Relaxed structures: Pm-3m Cu3Au(100) on Fm-3m Au(100)

5 cells of Cu3Au(100) on 8 of Au(100), with [02-1] along [001]; the film is strained by −1.3% and −1.3% in the plane and +1.7% along its normal. The learned potential PET-MAD placed the film on the substrate, for up to three pairs of terminations. DFT then relaxed up to 6 Å on each side of the interface, with the rest of the substrate held and the rest of the film rigid, and the same atoms of each slab alone.

The interface (68 Au and 60 Cu atoms), relaxed in r2SCAN+rVV10:
128
Lattice="5.8147 5.8147 0 -5.8147 5.8147 0 0 0 40.32" pbc="T T F"
Au -1.451 4.355 7.353
Au 1.456 4.355 7.353
Au -4.358 7.262 7.353
Au -1.451 7.262 7.353
Au 1.456 7.262 7.353
Au 4.364 7.262 7.353
Au -1.451 10.17 7.353
Au 1.456 10.17 7.353
Au 0.001 2.9 9.39
Au -2.906 5.807 9.39
Au 0.001 5.807 9.39
Au 2.908 5.807 9.39
Au -2.906 8.715 9.39
Au 0.001 8.715 9.39
Au 2.908 8.715 9.39
Au 0.001 11.622 9.39
Au -1.447 1.457 11.457
Au -4.354 4.364 11.457
Au -1.447 4.364 11.457
Au 1.46 4.364 11.457
Au -4.354 7.271 11.457
Au -1.447 7.271 11.457
Au 1.46 7.271 11.457
Au -1.447 10.179 11.457
Au 0.006 0.02 13.5
Au 0.023 2.916 13.502
Au -2.913 5.818 13.5
Au 0.017 5.837 13.502
Au 2.899 5.83 13.5
Au -2.896 8.713 13.501
Au 0.026 8.719 13.502
Au 2.907 8.711 13.501
Au -1.452 1.466 15.402
Au -4.357 4.363 15.402
Au 1.472 4.376 15.402
Au -1.438 7.268 15.402
Au -1.442 4.369 15.668
Au -1.442 10.184 15.667
Au 1.463 1.464 15.879
Au 1.463 7.278 15.965
Au -2.377 2.54 17.776
Au 0.388 3.425 17.754
Au -3.271 5.323 17.752
Au 2.541 5.311 17.776
Au -0.507 6.208 17.78
Au 5.324 6.202 17.753
Au -2.393 8.36 17.75
Au 0.391 9.251 17.778
Cu -1.44 4.374 19.591
Cu -1.44 10.188 19.591
Cu -0.301 2.022 19.768
Cu 2.024 3.238 19.768
Cu -4.902 5.512 19.768
Cu 0.91 5.52 19.777
Cu -2.575 6.726 19.766
Cu 3.231 6.723 19.777
Cu -0.293 7.841 19.779
Cu 2.027 9.044 19.777
Cu 0.31 3.789 21.635
Cu -3.186 4.96 21.635
Cu 4.963 6.123 21.636
Au -4.345 7.282 21.646
Cu 1.469 7.282 21.633
Cu -2.024 8.441 21.635
Au -2.02 2.658 21.652
Au 2.66 4.957 21.652
Au -0.857 6.091 21.652
Au 0.279 9.608 21.653
Cu -0.273 2.052 23.563
Cu 2.054 3.211 23.564
Cu -1.438 4.375 23.571
Cu -4.929 5.539 23.564
Cu 0.895 5.534 23.562
Cu -2.602 6.698 23.564
Cu 3.217 6.708 23.562
Cu -0.278 7.856 23.562
Cu 2.044 9.03 23.562
Cu -1.438 10.19 23.572
Au -2.019 2.63 25.487
Cu 0.307 3.793 25.487
Cu -3.182 4.956 25.487
Au 2.633 4.956 25.487
Au -0.856 6.119 25.487
Cu 4.958 6.119 25.487
Au -4.345 7.282 25.487
Cu 1.47 7.282 25.487
Cu -2.019 8.445 25.487
Au 0.307 9.608 25.487
Cu -0.275 2.049 27.381
Cu 2.051 3.212 27.381
Cu -1.438 4.375 27.381
Cu -4.927 5.538 27.381
Cu 0.888 5.538 27.381
Cu -2.601 6.701 27.381
Cu 3.214 6.701 27.381
Cu -0.275 7.864 27.381
Cu 2.051 9.027 27.381
Cu -1.438 10.19 27.381
Au -2.02 2.63 29.254
Cu 0.306 3.793 29.263
Cu -3.183 4.956 29.263
Au 2.632 4.956 29.254
Au -0.857 6.119 29.254
Cu 4.958 6.119 29.263
Au -4.346 7.282 29.254
Cu 1.469 7.282 29.263
Cu -2.02 8.445 29.263
Au 0.306 9.608 29.254
Cu -0.275 2.054 31.143
Cu 2.046 3.214 31.142
Cu -1.443 4.377 31.142
Cu 4.377 4.38 31.143
Cu -4.931 5.54 31.142
Cu 0.888 5.543 31.143
Cu -2.601 6.705 31.143
Cu 3.209 6.702 31.142
Cu -0.28 7.865 31.142
Cu 2.051 9.031 31.143
Cu 0.305 3.795 32.899
Cu -3.184 4.957 32.899
Cu 4.956 6.12 32.899
Cu 1.468 7.283 32.899
Cu -2.021 8.446 32.899
Au 1.467 1.468 33.037
Au -2.022 2.631 33.037
Au 2.63 4.957 33.037
Au -0.859 6.12 33.037
Au 0.304 9.608 33.037

The strained slab of Pm-3m Cu3Au(100) alone (20 Au and 60 Cu atoms), relaxed in r2SCAN+rVV10:
80
Lattice="5.8147 5.8147 0 -5.8147 5.8147 0 0 0 26.88" pbc="T T F"
Cu -0.271 2.05 6.77
Cu 2.055 3.213 6.77
Cu -1.434 4.376 6.77
Cu -4.923 5.539 6.77
Cu 0.892 5.538 6.77
Cu -2.597 6.701 6.77
Cu 3.218 6.702 6.77
Cu -0.271 7.865 6.77
Cu 2.055 9.027 6.77
Cu -1.434 10.19 6.77
Au -2.015 2.632 8.629
Cu 0.311 3.795 8.606
Cu -3.178 4.957 8.606
Au 2.637 4.957 8.629
Au -0.852 6.12 8.629
Cu 4.963 6.12 8.606
Au -4.341 7.283 8.629
Cu 1.474 7.283 8.606
Cu -2.015 8.446 8.606
Au 0.311 9.609 8.629
Cu -0.271 2.05 10.547
Cu 2.055 3.213 10.547
Cu -1.434 4.376 10.547
Cu -4.923 5.539 10.547
Cu 0.893 5.539 10.547
Cu -2.596 6.702 10.547
Cu 3.218 6.702 10.547
Cu -0.271 7.865 10.547
Cu 2.055 9.028 10.547
Cu -1.433 10.191 10.547
Au -2.014 2.632 12.472
Cu 0.312 3.795 12.472
Cu -3.177 4.958 12.472
Au 2.637 4.958 12.472
Au -0.851 6.121 12.472
Cu 4.963 6.121 12.472
Au -4.34 7.284 12.472
Cu 1.475 7.284 12.472
Cu -2.014 8.447 12.472
Au 0.311 9.61 12.472
Cu -0.27 2.05 14.365
Cu 2.056 3.213 14.365
Cu -1.433 4.376 14.365
Cu -4.922 5.539 14.365
Cu 0.893 5.539 14.365
Cu -2.596 6.702 14.365
Cu 3.219 6.702 14.365
Cu -0.27 7.865 14.365
Cu 2.056 9.028 14.365
Cu -1.433 10.191 14.365
Au -2.015 2.632 16.238
Cu 0.311 3.795 16.247
Cu -3.178 4.958 16.247
Au 2.637 4.958 16.238
Au -0.852 6.121 16.238
Cu 4.963 6.121 16.247
Au -4.341 7.283 16.238
Cu 1.474 7.284 16.247
Cu -2.015 8.447 16.247
Au 0.311 9.609 16.238
Cu -0.27 2.055 18.127
Cu 2.051 3.215 18.127
Cu -1.438 4.378 18.127
Cu 4.382 4.381 18.127
Cu -4.926 5.541 18.127
Cu 0.893 5.544 18.127
Cu -2.596 6.707 18.127
Cu 3.214 6.704 18.127
Cu -0.275 7.867 18.127
Cu 2.056 9.033 18.127
Cu 0.309 3.796 19.883
Cu -3.179 4.959 19.883
Cu 4.961 6.122 19.883
Cu 1.472 7.285 19.883
Cu -2.016 8.448 19.883
Au -2.017 2.632 20.021
Au 2.635 4.958 20.021
Au -0.854 6.121 20.021
Au -4.343 7.284 20.021
Au 0.309 9.61 20.021

The interface (68 Au and 60 Cu atoms), relaxed in r2SCAN+rVV10:
128
Lattice="5.8147 5.8147 0 -5.8147 5.8147 0 0 0 40.32" pbc="T T F"
Au -1.451 4.355 7.297
Au 1.456 4.355 7.297
Au -4.358 7.262 7.297
Au -1.451 7.262 7.297
Au 1.456 7.262 7.297
Au 4.364 7.262 7.297
Au -1.451 10.17 7.297
Au 1.456 10.17 7.297
Au 0.001 2.9 9.334
Au -2.906 5.807 9.334
Au 0.001 5.807 9.334
Au 2.908 5.807 9.334
Au -2.906 8.715 9.334
Au 0.001 8.715 9.334
Au 2.908 8.715 9.334
Au 0.001 11.622 9.334
Au -1.447 1.457 11.401
Au -4.354 4.364 11.401
Au -1.447 4.364 11.401
Au 1.46 4.364 11.401
Au -4.354 7.271 11.401
Au -1.447 7.271 11.401
Au 1.46 7.271 11.401
Au -1.447 10.179 11.401
Au -2.89 2.932 13.427
Au -0.006 5.801 13.426
Au 2.933 5.808 13.426
Au -0.013 8.739 13.427
Au 0.001 2.9 13.468
Au 2.901 2.917 13.469
Au -5.796 5.815 13.467
Au -2.896 5.832 13.469
Au 1.444 4.399 15.352
Au -1.416 7.287 15.353
Au 4.336 7.259 15.352
Au 1.472 10.152 15.352
Au 1.459 7.276 15.56
Au 1.458 1.462 15.685
Au -1.45 4.366 15.771
Au 4.364 4.367 15.771
Au 0.296 5.574 17.632
Au 3.16 6.118 17.633
Au -0.248 8.437 17.634
Au 2.615 8.983 17.635
Au -0.466 2.261 17.733
Au 2.251 3.385 17.735
Au -5.157 5.357 17.732
Au -2.439 6.482 17.734
Cu 1.455 1.465 19.692
Au 1.456 7.279 19.733
Cu -2.021 2.62 19.932
Au 0.288 3.817 19.861
Au -3.192 4.928 19.861
Cu 2.611 4.941 19.932
Cu -0.883 6.125 19.93
Au 4.918 6.112 19.861
Au -2.007 8.447 19.861
Cu 0.3 9.618 19.931
Cu -0.267 2.043 21.745
Cu 2.033 3.187 21.745
Cu -4.937 5.558 21.745
Cu 0.88 5.555 21.743
Cu -2.637 6.702 21.745
Cu 3.18 6.704 21.744
Cu -0.269 7.855 21.743
Cu 2.031 9.005 21.743
Cu -1.452 4.373 21.756
Cu 4.363 4.372 21.756
Cu 1.456 1.465 23.659
Cu -2.032 2.629 23.651
Au 0.295 3.793 23.67
Au -3.198 4.952 23.67
Cu 2.619 4.953 23.651
Cu -0.871 6.116 23.651
Au 4.942 6.119 23.67
Au 1.456 7.28 23.677
Au -2.031 8.441 23.67
Cu 0.292 9.607 23.651
Cu -0.289 2.047 25.591
Cu 2.037 3.21 25.591
Cu -1.452 4.373 25.591
Cu 4.363 4.373 25.591
Cu -4.941 5.536 25.591
Cu 0.874 5.536 25.591
Cu -2.615 6.699 25.591
Cu 3.2 6.699 25.591
Cu -0.289 7.862 25.591
Cu 2.037 9.024 25.591
Cu 1.456 1.465 27.484
Cu -2.033 2.628 27.484
Au 0.293 3.791 27.484
Au -3.196 4.954 27.484
Cu 2.618 4.954 27.484
Cu -0.87 6.117 27.484
Au 4.944 6.117 27.484
Au 1.456 7.28 27.484
Au -2.033 8.443 27.484
Cu 0.293 9.606 27.484
Cu -0.291 2.047 29.366
Cu 2.035 3.208 29.366
Cu -1.454 4.371 29.366
Cu 4.361 4.372 29.366
Cu -4.942 5.534 29.366
Cu 0.872 5.535 29.366
Cu -2.617 6.698 29.366
Cu 3.198 6.697 29.366
Cu -0.291 7.86 29.366
Cu 2.035 9.024 29.366
Cu 1.454 1.465 31.264
Cu -2.035 2.628 31.264
Au 0.292 3.792 31.254
Au -3.197 4.955 31.254
Cu 2.617 4.954 31.264
Cu -0.872 6.117 31.264
Au 4.944 6.118 31.254
Au 1.455 7.281 31.254
Au -2.034 8.444 31.254
Cu 0.291 9.606 31.264
Cu -0.291 2.046 33.097
Cu 2.034 3.209 33.097
Cu -1.454 4.372 33.097
Cu 4.36 4.372 33.097
Cu -4.943 5.535 33.097
Cu 0.872 5.535 33.097
Cu -2.617 6.697 33.097
Cu 3.197 6.697 33.097
Cu -0.292 7.86 33.097
Cu 2.034 9.023 33.097

The strained slab of Pm-3m Cu3Au(100) alone (20 Au and 60 Cu atoms), relaxed in r2SCAN+rVV10:
80
Lattice="5.8147 5.8147 0 -5.8147 5.8147 0 0 0 26.88" pbc="T T F"
Au 0.294 3.792 6.776
Au -3.195 4.955 6.776
Au 4.945 6.118 6.776
Au 1.457 7.281 6.776
Au -2.032 8.444 6.776
Cu 1.457 1.466 6.891
Cu -2.032 2.629 6.891
Cu 2.619 4.955 6.891
Cu -0.869 6.118 6.891
Cu 0.294 9.607 6.891
Cu -0.288 2.048 8.669
Cu 2.038 3.211 8.669
Cu -1.451 4.374 8.669
Cu 4.364 4.374 8.669
Cu -4.94 5.537 8.669
Cu 0.875 5.537 8.669
Cu -2.614 6.7 8.669
Cu 3.201 6.699 8.669
Cu -0.288 7.862 8.669
Cu 2.038 9.026 8.669
Cu 1.457 1.467 10.568
Cu -2.032 2.63 10.568
Au 0.294 3.792 10.599
Au -3.195 4.955 10.599
Cu 2.62 4.955 10.569
Cu -0.869 6.118 10.568
Au 4.946 6.118 10.599
Au 1.457 7.281 10.599
Au -2.032 8.444 10.599
Cu 0.294 9.607 10.568
Cu -0.287 2.048 12.516
Cu 2.039 3.211 12.516
Cu -1.45 4.374 12.516
Cu 4.365 4.374 12.516
Cu -4.939 5.537 12.516
Cu 0.876 5.537 12.516
Cu -2.613 6.7 12.516
Cu 3.201 6.7 12.516
Cu -0.287 7.863 12.516
Cu 2.039 9.026 12.516
Cu 1.457 1.467 14.41
Cu -2.032 2.63 14.41
Au 0.294 3.792 14.41
Au -3.195 4.955 14.41
Cu 2.62 4.955 14.41
Cu -0.869 6.118 14.41
Au 4.946 6.118 14.41
Au 1.457 7.281 14.41
Au -2.032 8.444 14.41
Cu 0.294 9.607 14.41
Cu -0.289 2.048 16.292
Cu 2.037 3.209 16.292
Cu -1.452 4.372 16.292
Cu 4.363 4.373 16.292
Cu -4.941 5.535 16.292
Cu 0.874 5.536 16.292
Cu -2.615 6.699 16.292
Cu 3.2 6.698 16.292
Cu -0.289 7.861 16.292
Cu 2.037 9.025 16.292
Cu 1.456 1.466 18.189
Cu -2.033 2.63 18.189
Au 0.294 3.793 18.179
Au -3.195 4.956 18.179
Cu 2.619 4.955 18.189
Cu -0.87 6.118 18.189
Au 4.946 6.119 18.179
Au 1.457 7.282 18.179
Au -2.032 8.445 18.179
Cu 0.293 9.607 18.189
Cu -0.29 2.047 20.023
Cu 2.036 3.21 20.023
Cu -1.453 4.373 20.023
Cu 4.362 4.373 20.023
Cu -4.942 5.536 20.023
Cu 0.873 5.536 20.023
Cu -2.616 6.699 20.023
Cu 3.199 6.699 20.023
Cu -0.29 7.862 20.023
Cu 2.036 9.024 20.023
